Relaxed surfaces of TlK2BiSe3 (P213)

Miller indices refer to the conventional cell with roughly a = 9.6 Å. A slab's termination, or an adsorbate's site, needn't be the most stable one. Unless it was free, the lattice is the bulk crystal's, which may come from another functional.

A (111) slab (8 Bi, 16 K, 24 Se and 8 Tl atoms), relaxed in r2SCAN+rVV10 with the first 24 atoms held:
56
Lattice="13.5752 0 0 6.7876 11.7565 0 0 0 25.5684" pbc="T T F"
K 14.532 3.366 10.684
K 9.225 9.245 10.684
K 16.969 10.902 10.684
Se 2.741 0.594 11.553
Se 11.69 2.077 11.553
Se 5.931 9.085 11.553
Tl 11.262 5.254 12.019
Tl 16.969 7.126 12.019
Tl 12.495 11.133 12.019
K 6.788 3.919 12.246
Se 14.228 5.222 13.322
Se 10.983 8.581 13.322
Se 15.515 9.711 13.322
K 9.128 1.351 13.415
K 3.394 3.176 13.415
K 7.841 7.229 13.415
Tl 0 0 13.783
Se 5.986 1.714 14.721
Se 9.098 4.327 14.721
Se 5.279 5.716 14.721
Bi 12.914 3.537 14.961
Bi 17.63 9.415 14.961
Bi 10.181 10.561 14.961
K 13.575 7.838 15.136
Se 10.769 0.702 7.783
Se 2.012 2.079 7.783
Se 7.582 8.975 7.783
K 15.807 5.304 7.856
K 10.265 7.171 7.856
K 14.653 11.038 7.856
Tl 6.788 3.919 8.561
K 0 0 9.198
Se 12.7 5.63 9.308
Se 15.924 8.183 9.308
Se 12.101 9.699 9.308
Bi 3.99 1.642 9.381
Bi 10.158 2.634 9.381
Bi 6.215 7.48 9.381
Se 7.79 1.588 10.306
Se 4.267 4.216 10.306
Se 8.305 5.953 10.306
Bi 13.575 7.838 10.53
Se 11.011 0.267 15.868
Se 1.513 2.087 15.868
Se 7.839 9.402 15.868
Bi 6.788 3.919 16.005
K 15.893 5.224 16.449
K 10.153 7.137 16.449
K 14.679 11.152 16.449
Se 12.549 5.019 17.143
Se 16.529 8.359 17.143
Se 11.647 10.135 17.143
Tl 4.325 1.382 17.268
Tl 10.216 3.055 17.268
Tl 5.822 7.32 17.268
K 0 0 17.751

A (100) slab (8 Bi, 16 K, 24 Se and 8 Tl atoms), relaxed in r2SCAN+rVV10:
56
Lattice="9.5991 0 0 0 9.5991 0 0 0 34.1492" pbc="T T F"
Se 6.116 4.753 7.85
K 3.001 3.592 7.894
K 6.699 1.557 8.217
Se 0.201 2.137 8.79
Tl 8.809 5.479 9.176
Bi 0.585 9.191 9.488
Se 7.645 8.398 9.732
Se 2.769 6.012 9.92
Bi 5.31 5.193 10.331
Tl 4.063 8.753 10.748
Se 4.847 2.597 10.925
K 1.736 3.119 11.54
K 7.913 1.693 11.608
Se 1.208 9.547 12.087
Se 8.432 4.748 12.523
K 1.738 6.486 12.943
K 7.941 7.935 12.964
Se 4.76 7.54 13.515
Tl 5.556 3.993 13.813
Bi 4.318 0.498 14.245
Se 6.895 1.195 14.641
Se 2.09 3.618 14.734
Bi 9.126 4.338 15.105
Tl 0.745 0.749 15.458
Se 9.56 6.898 15.799
K 3.139 6.464 16.326
K 6.535 7.885 16.382
Se 3.632 0.04 16.807
Se 5.967 4.84 17.342
K 6.46 1.664 17.824
K 3.064 3.085 17.767
Se 0.039 2.098 18.35
Tl 8.854 5.548 18.691
Bi 0.473 9.137 19.044
Se 7.509 8.417 19.415
Se 2.704 5.995 19.508
Bi 5.281 5.297 19.904
Tl 4.043 8.792 20.336
Se 4.839 2.741 20.634
K 7.861 1.687 21.206
K 1.658 3.136 21.185
Se 1.167 9.548 21.626
Se 8.391 4.747 22.063
K 1.686 6.493 22.541
K 7.863 7.918 22.609
Se 4.752 7.396 23.225
Tl 5.536 3.954 23.401
Bi 4.29 0.394 23.818
Se 6.83 1.212 24.23
Se 1.954 3.598 24.418
Bi 9.014 4.391 24.661
Tl 0.79 0.679 24.974
Se 9.398 6.937 25.359
K 2.901 6.357 25.932
K 6.598 8.392 26.255
Se 3.484 9.553 26.299

A (111) slab (16 Bi, 32 K, 48 Se and 16 Tl atoms), relaxed in r2SCAN+rVV10 with the first 42 atoms held:
112
Lattice="13.5752 0 0 0 23.513 0 0 0 26.6441" pbc="T T F"
Se 5.333 1.829 11.32
Se 9.325 3.704 11.32
Se 5.705 6.224 11.32
Se 12.121 13.585 11.32
Se 2.537 15.461 11.32
Se 12.492 17.98 11.32
Bi 0 0 11.575
Bi 6.788 11.756 11.575
K 12.618 4.471 11.76
K 3.394 8.692 11.76
K 11.138 10.349 11.76
K 5.831 16.228 11.76
K 10.181 20.449 11.76
K 4.351 22.106 11.76
Se 1.885 5.76 12.629
Se 10.834 7.244 12.629
Se 0.856 10.509 12.629
Se 8.673 17.517 12.629
Se 4.046 19 12.629
Se 7.644 22.265 12.629
Tl 10.181 0.712 13.095
Tl 2.313 2.583 13.095
Tl 7.868 8.461 13.095
Tl 3.394 12.468 13.095
Tl 9.101 14.34 13.095
Tl 1.08 20.218 13.095
K 6.788 3.919 13.322
K 0 15.675 13.322
Se 12.923 2.616 14.398
Se 4.848 9.883 14.398
Se 9.379 11.013 14.398
Se 6.135 14.373 14.398
Se 11.636 21.64 14.398
Se 2.592 22.77 14.398
K 5.734 0.608 14.491
K 10.181 4.662 14.491
K 4.447 6.486 14.491
K 12.522 12.365 14.491
K 3.394 16.418 14.491
K 11.235 18.243 14.491
Tl 0 7.838 14.859
Tl 6.788 19.594 14.859
K 13.566 23.502 7.954
Se 11.594 5.818 8.829
Se 2.744 7.145 8.831
Se 12.79 10.554 8.838
Se 4.807 17.562 8.828
Se 9.537 18.88 8.826
Se 6.041 22.339 8.819
K 5.661 8.587 8.926
K 10.107 12.375 8.93
K 4.593 14.312 8.926
K 3.574 0.851 8.965
K 11.064 2.688 8.967
K 12.524 19.975 8.96
Tl 6.789 3.971 9.608
Tl -0.001 15.624 9.602
Se 0.767 2.163 10.174
Se 1.495 21.754 10.187
Se 11.305 23.092 10.187
Se 8.254 9.896 10.337
Se 4.439 11.421 10.343
K 6.789 19.588 10.335
Bi 7.418 0.318 10.423
Bi 3.344 5.197 10.411
Bi 9.609 6.294 10.422
K -0.001 7.845 10.368
Bi 0.623 12.043 10.409
Se 7.675 13.972 10.353
Bi 10.128 16.926 10.421
Bi 2.816 18.003 10.409
Se 8.395 2.157 15.902
Se 4.48 3.383 15.874
Bi 0.545 4.479 15.932
Se 7.481 6.134 15.924
Bi 10.372 9.045 15.912
Bi 2.645 9.98 15.909
Se 1.586 13.972 15.909
Se 11.289 15.179 15.937
Bi 7.36 16.19 15.891
Se 0.711 17.956 15.892
Bi 3.575 20.804 15.913
Bi 9.446 21.802 15.918
K 13.572 0.042 16.223
K 6.791 11.715 16.2
Se 12.637 10.197 16.849
Se 11.985 5.837 16.855
Se 2.515 7.439 16.858
Se 5.2 17.588 16.907
Se 9.334 19.247 16.908
Se 5.844 21.988 16.915
Bi 6.763 3.898 17.138
Bi 0.024 15.693 17.164
K 3.433 0.711 17.612
K 11.284 2.705 17.648
K 5.617 8.423 17.623
K 10.24 12.379 17.605
K 4.486 14.349 17.568
K 12.46 20.222 17.592
Se 8.779 9.415 18.046
Se 1.006 2.906 18.064
Se 3.744 11.169 18.053
Se 7.814 14.698 18.069
Se 2.054 21.176 18.087
Se 10.548 22.937 18.081
Tl 7.798 0.543 18.377
Tl 3.267 4.859 18.39
Tl 9.341 6.519 18.414
Tl 0.943 12.133 18.401
Tl 10.138 16.506 18.386
Tl 2.457 18.228 18.36
K 6.792 19.592 18.829

A (110) slab (8 Bi, 16 K, 24 Se and 8 Tl atoms), relaxed in r2SCAN+rVV10:
56
Lattice="9.5991 0 0 0 13.5752 0 0 0 28.7589" pbc="T T F"
Se 8.311 11.379 7.93
Se 7.328 2.71 8.561
Se 2.285 9.595 8.593
Bi 0.28 3.362 8.745
Tl 5.523 10.494 8.73
K 1.697 12.701 8.725
K 6.692 5.853 9.115
Tl 4.259 2.342 9.383
Bi 9.377 9.479 9.412
Se 0.071 5.644 10.092
K 3.008 6.881 10.066
K 7.919 13.555 10.276
Se 4.68 13.055 10.388
Se 1.169 1.718 10.711
Se 5.964 8.351 11.122
Se 4.794 4.511 11.679
K 3.085 10.291 11.683
K 7.817 3.375 11.78
Se 9.553 10.872 11.791
K 1.686 4.354 12.612
Tl 8.829 7.925 12.723
Bi 4.367 0.725 12.798
K 6.501 11.135 12.755
Bi 5.207 6.724 13.166
Se 2.679 7.549 13.414
Se 6.959 0.804 13.502
Tl 0.694 13.499 13.514
Se 3.643 12.157 14.215
Se 8.443 4.812 14.544
Tl 5.493 3.47 15.245
Se 2.159 2.59 15.257
Se 7.479 9.42 15.345
Bi 0.408 10.246 15.593
Bi 9.167 2.668 15.961
K 1.701 5.834 16.004
Tl 4.029 9.044 16.036
K 6.485 12.615 16.147
K 3.017 0.019 16.979
Se 4.753 6.097 16.968
K 7.885 6.678 17.076
Se 9.593 12.458 17.079
Se 1.165 8.618 17.637
Se 5.969 1.676 18.048
Se 9.48 3.914 18.371
K 3.12 3.414 18.483
K 7.807 10.088 18.693
Se 4.87 11.325 18.667
Bi 4.578 7.49 19.347
Tl 9.058 1.052 19.376
K 1.892 11.116 19.644
Bi 5.079 0.031 20.014
K 6.496 4.268 20.034
Tl 0.723 6.475 20.029
Se 2.529 0.683 20.198
Se 7.085 7.374 20.166
Se 3.511 5.59 20.829

A (201) slab (12 Bi, 24 K, 36 Se and 12 Tl atoms), relaxed in r2SCAN+rVV10 with the first 28 atoms held:
84
Lattice="9.5991 0 0 0 21.4643 0 0 0 27.7723" pbc="T T F"
K 6.454 8.66 12.073
Bi 0.468 6.23 12.185
Se 7.504 5.408 12.254
K 3.076 9.962 12.647
Bi 4.332 17.799 12.604
Se 0.038 8.838 12.701
Se 9.561 14.228 12.652
K 3.145 13.619 12.887
Se 8.426 0.903 13.068
Se 5.972 11.704 13.102
Tl 4.036 5.414 13.155
Se 6.895 18.237 13.303
K 6.523 14.86 13.584
Tl 0.764 17.513 13.838
Tl 5.563 21.123 13.934
K 1.723 2.312 14.189
Se 2.095 20.398 14.469
Tl 8.835 11.757 14.618
Se 1.173 5.468 14.67
Se 3.627 16.269 14.704
K 7.944 3.553 14.886
Se 4.761 2.943 15.12
K 7.876 7.21 15.125
Se 4.838 8.334 15.071
Bi 9.131 20.837 15.169
Se 2.704 11.764 15.518
Bi 5.267 10.941 15.587
K 1.655 8.512 15.699
K 6.799 0.284 7.739
Se 7.352 18.512 8.026
Bi 0.339 19.073 7.953
K 3.062 1.383 8.309
Se 0.208 0.198 8.518
Se 5.706 3.291 8.611
K 2.861 5.159 8.743
Bi 3.73 9.736 8.773
Se 8.726 13.544 8.778
Se 9.511 6.06 8.926
Se 6.323 9.978 8.966
Tl 4.361 18.382 8.965
K 6.446 6.501 9.179
K 1.94 15.086 9.383
Tl 0.292 8.797 9.498
Tl 8.727 3.441 10.089
Tl 5.881 12.802 10.054
Se 2.655 11.957 10.16
Se 1.216 18.16 10.338
K 8.017 16.32 10.427
Se 3.496 7.718 10.471
Se 4.903 21.229 10.513
Bi 9.476 12.179 10.837
Se 4.791 15.899 10.771
K 7.94 20.077 10.889
Bi 5.253 2.398 11.109
Se 2.668 3.092 11.196
K 1.731 21.266 11.408
K 6.53 17.37 16.364
Se 7.468 14.08 16.576
Bi 0.453 14.773 16.663
Bi 4.676 4.992 16.935
K 3.14 18.558 16.883
Se 9.591 1.272 17.001
K 3.217 0.851 17.346
Se 8.295 9.453 17.302
Se 0.103 17.407 17.259
Se 6.015 20.476 17.434
Se 7.455 5.214 17.613
Tl 1.081 4.37 17.719
Tl 3.927 13.73 17.684
Tl 5.092 8.375 18.274
K 6.74 2.085 18.389
K 1.646 10.671 18.593
Se 1.523 7.193 18.807
Se 4.712 11.112 18.846
Tl 9.16 20.254 18.807
Se 3.926 3.627 18.994
Bi 8.53 7.436 18.999
K 7.66 12.013 19.03
Se 0.907 13.88 19.162
Se 5.007 16.974 19.254
K 7.861 15.788 19.463
Se 2.552 20.124 19.746
Bi 5.139 19.563 19.819
K 1.999 16.887 20.034
